Relaxed surfaces of ZnTi5N6 (C2/m)

Miller indices refer to the conventional cell with roughly a = 5.2 Å, b = 9.0 Å, c = 5.2 Å, beta = 109.6°. A slab's termination, or an adsorbate's site, needn't be the most stable one. Unless it was free, the lattice is the bulk crystal's, which may come from another functional.

A (131) slab (30 N, 25 Ti and 5 Zn atoms), relaxed in r2SCAN+rVV10:
60
Lattice="6.6905 0 0 2.6914 8.0476 0 0 0 23.2288" pbc="T T F"
N 2.676 1.338 7.29
N 5.381 2.682 7.349
Zn 2.021 6.031 7.266
N 6.687 0.048 7.35
N 1.333 3.98 7.374
N 4.079 5.345 7.356
N 6.661 6.711 7.37
Ti 4.708 0.668 7.517
Ti 7.357 2.015 7.511
Ti 3.361 3.349 7.513
Ti 6.047 4.689 7.471
Ti 4.683 7.374 7.512
N 6.028 4.69 9.428
N 4.71 0.664 9.501
Zn 2.651 1.334 9.474
N 7.327 2.019 9.465
Ti 5.327 2.68 9.503
N 3.356 3.356 9.477
Ti 1.398 4.083 9.517
Ti 3.977 5.387 9.524
N 2.023 6.04 9.535
Ti 6.736 6.704 9.501
N 4.713 7.359 9.486
Ti 2.693 7.957 9.496
Ti 3.395 3.364 11.524
N 6.684 0.001 11.6
Ti 4.686 0.67 11.614
N 2.688 1.339 11.629
N 5.372 2.676 11.612
N 1.367 4.021 11.618
Zn 6.032 4.694 11.614
N 4.006 5.367 11.61
N 6.691 6.711 11.617
Ti 4.677 7.366 11.555
Ti 0.696 2.021 11.674
Ti 8.668 6.023 11.705
N 4.662 0.676 13.727
Ti 2.68 1.431 13.733
N 7.35 2.028 13.743
Ti 5.328 2.684 13.728
N 3.35 3.348 13.694
Ti 1.397 4 13.705
Ti 3.975 5.304 13.712
Ti 6.737 6.708 13.726
Zn 0.031 0.006 13.755
N 6.036 4.697 13.801
N 2.017 6.032 13.752
N 4.737 7.369 13.764
Ti 4.664 0.672 15.712
Ti 0.69 2.014 15.717
Ti 8.702 6.038 15.715
Ti 4.707 7.373 15.717
Ti 6.016 4.699 15.758
N 0.006 0.002 15.938
N 2.685 1.291 15.879
N 5.402 2.677 15.859
N 7.985 4.042 15.873
N 4.04 5.408 15.855
N 6.683 6.705 15.879
Zn 3.352 3.356 15.963

A (10-1) slab (30 N, 25 Ti and 5 Zn atoms), relaxed in r2SCAN+rVV10:
60
Lattice="5.9798 0 0 0 8.9768 0 0 0 23.2062" pbc="T T F"
N 0.003 0 7.305
N 2.989 0 7.282
Zn 1.487 4.488 7.254
N 3.038 2.969 7.354
N 5.945 2.954 7.362
Ti 4.452 4.488 7.444
N 3.038 6.008 7.354
N 5.945 6.023 7.362
Ti 1.492 1.465 7.499
Ti 4.506 1.476 7.507
Ti 1.492 7.512 7.499
Ti 4.506 7.501 7.507
N 4.469 4.488 9.411
Ti 0.032 0 9.465
Zn 3.018 0 9.458
N 1.481 1.514 9.484
N 4.516 1.522 9.473
Ti 2.941 3.02 9.501
Ti 0.037 3.065 9.525
N 1.502 4.488 9.481
Ti 0.037 5.912 9.525
Ti 2.941 5.957 9.501
N 1.481 7.463 9.484
N 4.516 7.455 9.473
N 3.005 0 11.592
N 5.963 0 11.614
Ti 1.494 1.442 11.603
Ti 4.484 1.466 11.603
N 0.012 2.981 11.591
N 2.977 2.981 11.615
Ti 1.494 4.488 11.603
Zn 4.484 4.488 11.603
N 0.012 5.996 11.591
N 2.977 5.996 11.615
Ti 1.494 7.535 11.603
Ti 4.484 7.511 11.603
Ti 2.956 0 13.741
Zn 5.95 0 13.748
N 1.507 1.514 13.722
N 4.452 1.522 13.733
Ti 0.047 3.02 13.705
Ti 2.952 3.065 13.681
N 1.486 4.488 13.726
Ti 2.952 5.912 13.681
Ti 0.047 5.957 13.705
N 1.507 7.463 13.722
N 4.452 7.455 13.733
N 4.499 4.488 13.795
Ti 1.496 1.465 15.707
Ti 4.462 1.476 15.699
Ti 1.496 7.512 15.707
Ti 4.462 7.501 15.699
N 3.023 2.954 15.844
Ti 4.516 4.488 15.762
N 3.023 6.023 15.844
N 2.985 0 15.901
N 5.979 0 15.924
N 5.93 2.969 15.852
N 5.93 6.008 15.852
Zn 1.501 4.488 15.952

A (11-1) slab (18 N, 15 Ti and 3 Zn atoms), relaxed in r2SCAN+rVV10:
36
Lattice="5.1846 0 0 1.7239 5.7259 0 0 0 26.1894" pbc="T T F"
N 5.026 3.195 7.548
Zn 0.05 0.008 8.129
Ti 3.586 2.117 8.18
Ti 4.378 4.854 8.219
N 1.858 1.05 8.567
N 2.644 3.854 8.654
Ti 0.962 2.809 9.125
N 4.315 1.868 9.927
N 5.134 4.65 9.949
Ti 2.549 0.756 10.586
Ti 3.384 3.685 10.631
N 1.686 2.597 11.128
N 2.589 5.474 11.209
Ti 5.189 1.533 11.761
Ti 6.076 4.431 11.757
N 3.475 0.488 12.448
N 4.346 3.399 12.459
Zn 2.598 2.34 13.095
Ti 3.46 5.203 13.095
N 0.85 1.28 13.731
N 1.721 4.191 13.741
Ti 4.305 0.249 14.432
Ti 5.191 3.146 14.429
N 4.33 4.932 14.98
N 3.51 2.083 15.061
Ti 1.812 0.995 15.559
Ti 2.647 3.923 15.603
N 0.062 0.029 16.241
N 0.881 2.812 16.262
Ti 4.234 1.87 17.064
N 2.552 0.826 17.536
N 3.338 3.629 17.622
Ti 1.609 2.563 18.009
Ti 2.542 5.552 17.97
Zn 5.146 4.671 18.061
N 5.354 1.484 18.641

A (11-1) slab (36 N, 30 Ti and 6 Zn atoms), relaxed in r2SCAN+rVV10:
72
Lattice="5.9798 0 0 2.9904 9.929 0 0 0 26.2079" pbc="T T F"
Zn 5.973 0.037 7.257
Ti 2.983 0.337 7.518
N 1.504 1.421 7.97
N 4.463 1.427 7.989
N 2.992 6.47 8.175
N 5.973 6.51 8.192
Ti 7.502 7.539 8.674
Ti 4.447 7.552 8.674
Ti 5.975 2.64 8.772
Ti 2.986 2.714 8.841
N 5.971 9.148 9.098
N 1.488 4.027 9.231
N 4.488 4.024 9.262
N 2.997 9.057 9.309
Ti 5.982 5.34 9.744
Ti 2.993 5.341 9.765
Ti 1.449 0.447 9.934
Ti 4.512 0.377 9.951
N 4.451 6.74 10.521
N 7.503 6.742 10.517
N 3.016 1.788 10.561
N 5.949 1.779 10.559
Zn 5.963 8.102 11.142
Zn 1.508 3.229 11.209
Ti 4.509 3.178 11.222
Ti 2.985 8.159 11.201
N 3.027 4.54 11.837
N 5.95 4.534 11.836
N 4.467 9.466 11.846
N 7.486 9.474 11.834
Ti 7.465 5.867 12.44
Ti 2.984 0.899 12.477
Ti 5.979 0.948 12.451
Ti 4.477 5.902 12.459
N 1.503 2.256 13.128
N 4.471 2.255 13.123
N 2.981 7.199 13.08
N 5.992 7.199 13.085
Ti 5.986 3.553 13.749
Ti 7.48 8.555 13.731
Ti 2.999 3.588 13.767
Ti 4.485 8.506 13.757
N 4.514 4.921 14.372
N 7.437 4.914 14.371
N 3.008 9.917 14.362
N 5.968 9.91 14.374
Ti 1.499 1.296 15.007
Zn 2.976 6.225 14.999
Ti 5.955 6.277 14.986
Zn 4.501 1.352 15.066
N 4.515 7.675 15.648
N 7.448 7.666 15.647
N 2.961 2.713 15.691
N 6.013 2.715 15.686
Ti 3.035 9.007 16.273
Ti 5.952 9.078 16.257
Ti 1.492 4.113 16.443
Ti 4.482 4.114 16.464
N 1.487 0.397 16.899
N 5.976 5.431 16.946
N 2.996 5.427 16.977
N 4.493 0.307 17.11
Ti 7.478 6.741 17.367
Ti 4.489 6.814 17.436
Ti 2.962 1.915 17.534
Ti 6.016 1.903 17.534
N 4.491 2.944 18.016
N 1.492 2.984 18.033
N 2.98 8.034 18.238
N 6 8.027 18.219
Ti 7.48 9.118 18.69
Zn 4.491 9.417 18.951

A (11-1) slab (18 N, 15 Ti and 3 Zn atoms), relaxed in r2SCAN+rVV10 with the first 12 atoms held:
36
Lattice="5.1846 0 0 1.7239 5.7259 0 0 0 25.5685" pbc="T T F"
Zn 2.598 2.34 11.186
Ti 3.46 5.203 11.186
N 0.85 1.274 11.842
N 1.721 4.195 11.825
Ti 4.294 0.268 12.483
Ti 5.184 3.122 12.469
N 3.473 2.087 13.113
N 4.32 4.932 13.095
Ti 1.776 1.026 13.725
Ti 2.609 3.897 13.739
N 0.035 0.019 14.366
N 0.888 2.824 14.383
Zn 5.114 0.02 7.159
Ti 5.728 2.921 7.49
N 4.266 1.838 7.948
N 5.132 4.672 7.981
Ti 2.642 0.696 8.707
Ti 3.461 3.67 8.788
N 1.681 2.599 9.076
N 2.598 5.461 9.272
Ti 5.2 1.489 9.9
Ti 6.141 4.428 9.918
N 3.473 0.495 10.532
N 4.336 3.384 10.533
Ti 4.403 1.801 14.955
Zn 5.217 4.674 15.058
N 2.579 0.83 15.66
N 3.421 3.604 15.67
Ti 2.549 5.458 16.446
Ti 1.688 2.618 16.471
N 5.212 1.542 16.905
N 6.108 4.408 16.948
Ti 4.236 3.395 17.449
Ti 3.382 0.545 17.452
N 2.805 2.269 18.01
N 3.675 5.139 17.981

A (021) slab (24 N, 20 Ti and 4 Zn atoms), relaxed in r2SCAN+rVV10 with the first 18 atoms held:
48
Lattice="5.1902 0 0 0.849 6.6364 0 0 0 27.6543" pbc="T T F"
N 1.695 4.499 11.481
Ti 0.849 2.595 11.751
N 5.169 0.669 12
Ti 5.166 5.401 12.309
N 4.314 3.497 12.619
Ti 3.444 1.571 12.867
N 3.447 6.303 13.138
Ti 2.571 4.418 13.38
N 1.719 2.512 13.692
Zn 0.849 0.565 13.962
N 0.828 5.255 14.233
Ti 5.166 3.349 14.544
N 4.29 1.463 14.787
Ti 4.293 6.196 15.058
N 3.423 4.269 15.306
Ti 2.571 2.365 15.615
N 1.719 0.461 15.925
Ti 1.698 5.171 16.173
Zn 5.06 0.034 7.228
N 5.053 4.711 7.731
Ti 4.23 2.897 8.067
N 3.421 0.91 8.202
Ti 3.522 5.676 8.558
N 2.601 3.688 8.682
Ti 1.811 1.72 9.076
N 1.743 6.513 9.306
Ti 0.921 4.589 9.445
N 5.209 2.689 9.758
Ti 4.376 0.795 10.082
N 4.329 5.554 10.365
Zn 3.448 3.615 10.67
N 2.574 1.655 10.925
Ti 2.527 6.393 11.259
N 0.871 3.272 16.456
Ti 5.202 1.388 16.653
N 5.154 6.123 16.979
Zn 4.293 4.133 17.236
N 3.404 2.21 17.577
Ti 2.463 0.368 17.895
N 2.553 5.082 18.156
Ti 1.669 3.147 18.569
N 0.77 1.26 18.653
Ti 5.941 6.048 18.736
N 5.194 4.094 19.213
Ti 4.185 2.05 19.378
N 3.511 0.193 19.705
Ti 3.624 4.882 19.8
N 2.765 3.195 20.162
